Relaxed crystal structures

GdB3O6 (C2/c), relaxed in r2SCAN:
{"group": "C2/c", "cell": {"a": 10.328, "b": 8.035, "c": 6.25, "beta": 130.9}, "sites": [["Gd", "4e", 0, 0.2975, 0.25], ["B", "4e", 0, 0.7208, 0.25], ["B", "8f", 0.2257, 0.9354, 0.3632], ["O", "8f", 0.1014, 0.814, 0.2075], ["O", "8f", 0.1047, 0.6109, 0.5016], ["O", "8f", 0.2013, 0.092, 0.3974]]}
